Relaxed structures: Fdd2 Au2O3(100) on I41/amd ZrSiO4(100)

3 cells of Au2O3(100) on 2 of ZrSiO4(100), with [013] along [01-1]; the film is strained by +3.8% and +2.7% in the plane and −2.8% along its normal. The learned potential PET-MAD placed the film on the substrate, for up to three pairs of terminations. DFT then relaxed up to 6 Å on each side of the interface, with the rest of the substrate held and the rest of the film rigid, and the same atoms of each slab alone.

The interface (54 Au, 177 O, 24 Si and 24 Zr atoms), relaxed in r2SCAN+rVV10:
279
Lattice="5.9897 6.6055 0 -5.9897 6.6055 0 0 0 56" pbc="T T F"
O -1.24 3.301 7.09
O -0.259 6.604 7.089
O 5.731 6.604 7.089
O -1.24 9.906 7.09
O 1.107 2.111 8.133
Si -0.032 3.301 8.148
O 1.106 4.492 8.132
O -2.604 5.413 8.132
O 3.385 5.413 8.132
Si -1.465 6.603 8.148
Si 4.524 6.603 8.148
O -2.603 7.793 8.134
O 3.387 7.793 8.134
O 1.107 8.716 8.133
Si -0.032 9.906 8.148
O 1.106 11.097 8.132
Zr -2.924 3.301 8.31
Zr -4.564 6.603 8.309
Zr 1.425 6.603 8.309
Zr -2.924 9.906 8.31
O -1.009 3.302 9.496
O -0.487 6.604 9.496
O 5.503 6.604 9.496
O -1.009 9.907 9.496
O 2.592 3.302 10.346
O -4.091 6.604 10.346
O 1.899 6.604 10.346
O 2.592 9.908 10.346
O 0.436 2.082 11.567
Zr -1.477 3.303 11.559
Si 1.505 3.302 11.563
O 0.436 4.522 11.568
O -1.933 5.385 11.568
O 4.056 5.385 11.568
Si -3.003 6.604 11.563
Zr -0.019 6.605 11.56
Si 2.987 6.604 11.563
Zr 5.97 6.605 11.56
O -1.935 7.826 11.567
O 4.055 7.825 11.567
O 0.436 8.687 11.567
Zr -1.478 9.908 11.559
Si 1.505 9.907 11.563
O 0.436 11.127 11.568
O 2.571 3.303 12.781
O -4.068 6.606 12.781
O 1.922 6.606 12.781
O 2.57 9.908 12.781
O -1.073 3.303 13.648
O -0.424 6.606 13.648
O 5.565 6.606 13.648
O -1.073 9.908 13.648
O 1.073 2.085 14.866
Zr -2.995 3.303 14.866
Si 0 3.303 14.866
Zr 2.995 3.303 14.866
O 1.073 4.521 14.866
O -2.57 5.387 14.866
O 3.419 5.387 14.866
Zr -4.492 6.606 14.866
Si -1.497 6.606 14.866
Zr 1.497 6.606 14.866
Si 4.492 6.606 14.866
O -2.571 7.824 14.866
O 3.419 7.824 14.866
O 1.073 8.69 14.866
Si 0 9.908 14.866
O 1.073 11.126 14.866
O -1.073 3.303 16.084
O -0.424 6.606 16.084
O 5.565 6.606 16.084
O -1.073 9.908 16.084
O 2.571 3.303 16.951
O -4.068 6.606 16.951
O 1.922 6.606 16.951
O 2.57 9.908 16.951
Zr 0 0 18.169
O 0.424 2.085 18.169
Zr -1.497 3.303 18.169
Si 1.497 3.303 18.169
O 0.424 4.521 18.169
O -1.922 5.387 18.169
O 4.068 5.387 18.169
Si -2.995 6.606 18.169
Zr 0 6.606 18.169
Si 2.995 6.606 18.169
O -1.922 7.824 18.169
O 4.068 7.824 18.169
O 0.424 8.69 18.169
Zr -1.497 9.908 18.169
Si 1.497 9.908 18.169
O 0.424 11.126 18.169
O 2.571 3.303 19.387
O -4.068 6.606 19.387
O 1.922 6.606 19.387
O 2.57 9.908 19.387
O -1.073 3.303 20.253
O -0.424 6.606 20.253
O 5.565 6.606 20.253
O -1.073 9.908 20.253
Zr 2.979 3.308 21.431
Si 0.022 9.911 21.442
O 1.076 11.133 21.44
O 1.061 2.082 21.489
Zr -2.983 3.309 21.486
Si -0.018 3.304 21.492
O 1.067 4.513 21.454
O -2.56 5.399 21.463
O 3.427 5.378 21.455
Zr -4.479 6.604 21.454
Si -1.473 6.609 21.499
Zr 1.492 6.599 21.493
Si 4.491 6.601 21.469
O -2.551 7.835 21.493
O 3.427 7.822 21.489
O 1.073 8.688 21.47
O -1.085 3.33 22.719
O -0.403 6.601 22.723
O 5.573 6.561 22.686
O -1.056 9.933 22.672
O 2.577 3.388 23.505
O -4.032 6.554 23.525
O 2.522 9.954 23.529
O 1.94 6.538 23.551
Zr -1.48 9.914 24.644
Zr 0.005 0.005 24.743
O 0.438 2.083 24.679
Si 1.506 3.296 24.724
Si -2.929 6.595 24.714
O 4.089 7.799 24.691
O -1.868 5.384 24.79
Si 2.976 6.605 24.808
O -1.867 7.823 24.754
O 0.398 8.742 24.825
Si 1.535 9.937 24.826
Zr -1.529 3.314 24.875
O 0.445 4.498 24.887
O 4.065 5.373 24.888
Zr 0.064 6.567 24.927
O 0.402 11.129 24.87
O 2.643 3.106 25.889
O -4.017 6.637 25.927
O 1.881 6.711 25.977
O 2.665 9.889 25.95
O -0.319 0.543 26.824
O -0.471 6.496 27.139
O -1.052 3.303 27.194
Au -3.979 8.212 27.168
Au 0.112 8.422 27.535
Au 4.118 8.077 27.563
O 0.37 10.342 27.922
O 3.831 6.094 28.096
O 1.802 3.203 28.297
O -1.787 8.451 28.259
O 2.276 8.426 28.384
O -4.22 6.873 28.581
Au -0.037 12.785 28.575
Au -1.576 6.569 28.965
Au -0.063 3.541 29.053
Au 2.425 6.637 29.392
Au 1.583 10.071 29.432
Au -2.566 9.875 29.501
O -1.543 4.761 29.83
O 0.704 11.722 30.236
O 2.824 4.991 30.439
O -2.631 7.154 30.518
O 5.15 7.497 30.491
O 1.092 7.376 30.634
O 0.919 3.045 30.786
O -1.009 9.583 30.751
O 2.93 9.558 30.845
Au -2.574 4.644 31.736
Au 1.404 4.661 31.81
Au -0.585 11.276 31.752
Au 0.393 1.363 31.881
Au -1.489 7.903 31.91
Au 2.4 7.972 31.989
O -2.109 6.283 32.945
O 1.884 6.283 32.945
O -0.112 12.889 32.945
O 0.148 4.069 33.134
O -1.848 10.674 33.134
O 2.145 10.674 33.134
O -4.11 8.457 33.325
O -0.117 8.457 33.325
O 3.876 8.457 33.325
Au -3.578 6.768 34.322
Au 0.415 6.768 34.322
Au 4.408 6.768 34.322
Au -2.581 3.467 34.51
Au 1.412 3.467 34.51
Au -0.585 10.072 34.51
O -3.105 5.155 35.508
O 0.888 5.155 35.508
O -1.109 11.761 35.508
O -4.845 7.368 35.694
O -0.852 7.368 35.694
O 3.141 7.368 35.694
O -1.113 2.981 35.888
O -3.11 9.586 35.888
O 0.883 9.586 35.888
Au -0.581 4.666 36.885
Au 3.412 4.666 36.885
Au 1.415 11.272 36.885
Au -3.579 7.97 37.07
Au 0.414 7.97 37.07
Au 4.407 7.97 37.07
O -4.106 6.283 38.07
O -0.112 6.283 38.07
O 3.881 6.283 38.07
O -1.848 4.069 38.259
O 2.145 4.069 38.259
O 0.148 10.674 38.259
O -0.117 1.851 38.45
O -2.114 8.457 38.45
O 1.879 8.457 38.45
Au -5.575 6.768 39.446
Au -1.582 6.768 39.446
Au 2.411 6.768 39.446
Au -0.585 3.467 39.635
Au -2.581 10.072 39.635
Au 1.412 10.072 39.635
O -1.109 5.155 40.633
O 2.884 5.155 40.633
O 0.888 11.761 40.633
O -2.849 7.368 40.819
O 1.144 7.368 40.819
O 5.137 7.368 40.819
O 0.883 2.981 41.012
O -1.113 9.586 41.012
O 2.88 9.586 41.012
Au -2.578 4.666 42.01
Au 1.415 4.666 42.01
Au -0.581 11.272 42.01
Au 0.414 1.365 42.195
Au -1.583 7.97 42.195
Au 2.41 7.97 42.195
O -2.109 6.283 43.194
O 1.884 6.283 43.194
O -0.112 12.889 43.194
O 0.148 4.069 43.384
O -1.848 10.674 43.384
O 2.145 10.674 43.384
O -4.11 8.457 43.575
O -0.117 8.457 43.575
O 3.876 8.457 43.575
Au -3.587 6.776 44.583
Au 0.406 6.776 44.583
Au 4.399 6.776 44.583
Au -2.563 3.486 44.743
Au 1.43 3.486 44.743
Au -0.567 10.092 44.743
O -3.064 5.153 45.74
O 0.929 5.153 45.74
O -1.067 11.758 45.74
O -4.875 7.406 45.93
O -0.882 7.406 45.93
O 3.111 7.406 45.93
O -1.125 3.043 46.17
O -3.122 9.648 46.17
O 0.871 9.648 46.17
Au -0.473 4.65 47.181
Au 3.52 4.65 47.181
Au 1.524 11.255 47.181
Au -3.606 8.082 47.314
Au 0.387 8.082 47.314
Au 4.38 8.082 47.314
O -3.977 6.334 48.393
O 0.016 6.334 48.393
O 4.009 6.334 48.393
O -1.768 4.388 48.623
O 2.225 4.388 48.623
O 0.228 10.993 48.623
O -0.228 1.729 48.728
O -2.225 8.335 48.728
O 1.768 8.335 48.728
Au -1.985 6.358 48.898
Au 2.009 6.358 48.898
Au 0.012 12.963 48.898

The strained slab of Fdd2 Au2O3(100) alone (54 Au and 81 O atoms), relaxed in r2SCAN+rVV10:
135
Lattice="5.9897 6.6055 0 -5.9897 6.6055 0 0 0 34.56" pbc="T T F"
Au -4.018 8.354 6.694
Au -0.024 8.354 6.694
Au 3.969 8.354 6.694
O -4.307 6.384 6.786
O -0.314 6.384 6.786
O 3.68 6.384 6.786
O -1.78 3.714 6.919
O 2.213 3.714 6.919
O 0.216 10.319 6.919
O -0.019 1.785 7.165
O -2.016 8.391 7.165
O 1.977 8.391 7.165
Au -5.638 6.65 8.234
Au -1.645 6.65 8.234
Au 2.349 6.649 8.234
Au -0.493 3.477 8.371
Au -2.489 10.083 8.371
Au 1.504 10.083 8.371
O -1.144 5.092 9.382
O 2.849 5.092 9.382
O 0.852 11.697 9.382
O -2.888 7.367 9.611
O 1.105 7.367 9.611
O 5.099 7.367 9.611
O 0.916 2.992 9.8
O -1.081 9.597 9.8
O 2.913 9.597 9.8
Au -2.578 4.653 10.798
Au 1.415 4.653 10.798
Au -0.581 11.259 10.798
Au 0.398 1.365 10.967
Au -1.599 7.97 10.967
Au 2.394 7.97 10.967
O -2.124 6.284 11.966
O 1.869 6.284 11.966
O -0.128 12.89 11.966
O 0.133 4.07 12.155
O -1.863 10.675 12.155
O 2.13 10.675 12.155
O -4.126 8.458 12.346
O -0.133 8.458 12.346
O 3.86 8.458 12.346
Au -3.594 6.769 13.342
Au 0.399 6.769 13.342
Au 4.393 6.769 13.342
Au -2.596 3.467 13.531
Au 1.397 3.467 13.531
Au -0.6 10.073 13.531
O -3.121 5.156 14.529
O 0.872 5.156 14.529
O -1.124 11.761 14.529
O -4.861 7.369 14.715
O -0.868 7.369 14.715
O 3.126 7.369 14.715
O -1.129 2.982 14.909
O -3.125 9.587 14.909
O 0.868 9.587 14.909
Au -0.597 4.667 15.906
Au 3.397 4.667 15.906
Au 1.4 11.273 15.906
Au -3.595 7.971 16.091
Au 0.398 7.971 16.091
Au 4.391 7.971 16.091
O -4.121 6.284 17.091
O -0.128 6.284 17.091
O 3.865 6.284 17.091
O -1.863 4.07 17.28
O 2.13 4.07 17.28
O 0.133 10.675 17.28
O -0.133 1.852 17.471
O -2.129 8.458 17.471
O 1.864 8.458 17.471
Au -5.59 6.769 18.467
Au -1.597 6.769 18.467
Au 2.396 6.769 18.467
Au -0.6 3.467 18.656
Au -2.596 10.073 18.656
Au 1.397 10.073 18.656
O -1.124 5.156 19.654
O 2.869 5.156 19.654
O 0.872 11.761 19.654
O -2.864 7.369 19.84
O 1.129 7.369 19.84
O 5.122 7.369 19.84
O 0.868 2.982 20.033
O -1.129 9.587 20.033
O 2.864 9.587 20.033
Au -2.593 4.667 21.031
Au 1.4 4.667 21.031
Au -0.597 11.273 21.031
Au 0.398 1.366 21.216
Au -1.598 7.971 21.216
Au 2.395 7.971 21.216
O -2.124 6.284 22.215
O 1.869 6.284 22.215
O -0.128 12.89 22.215
O 0.133 4.07 22.405
O -1.863 10.675 22.405
O 2.13 10.675 22.405
O -4.126 8.458 22.595
O -0.133 8.458 22.595
O 3.86 8.458 22.595
Au -3.602 6.777 23.604
Au 0.391 6.777 23.604
Au 4.384 6.777 23.604
Au -2.578 3.487 23.764
Au 1.415 3.487 23.764
Au -0.582 10.093 23.764
O -3.079 5.154 24.761
O 0.914 5.154 24.761
O -1.082 11.759 24.761
O -4.89 7.407 24.951
O -0.897 7.407 24.951
O 3.096 7.407 24.951
O -1.141 3.044 25.191
O -3.137 9.649 25.191
O 0.856 9.649 25.191
Au -0.488 4.651 26.202
Au 3.505 4.651 26.202
Au 1.508 11.256 26.202
Au -3.621 8.083 26.335
Au 0.372 8.083 26.335
Au 4.365 8.083 26.335
O -3.992 6.335 27.414
O 0.001 6.335 27.414
O 3.994 6.335 27.414
O -1.784 4.389 27.644
O 2.209 4.389 27.644
O 0.213 10.994 27.644
O -0.243 1.73 27.748
O -2.24 8.336 27.748
O 1.753 8.336 27.748
Au -2 6.359 27.919
Au 1.993 6.358 27.919
Au -0.003 12.964 27.919
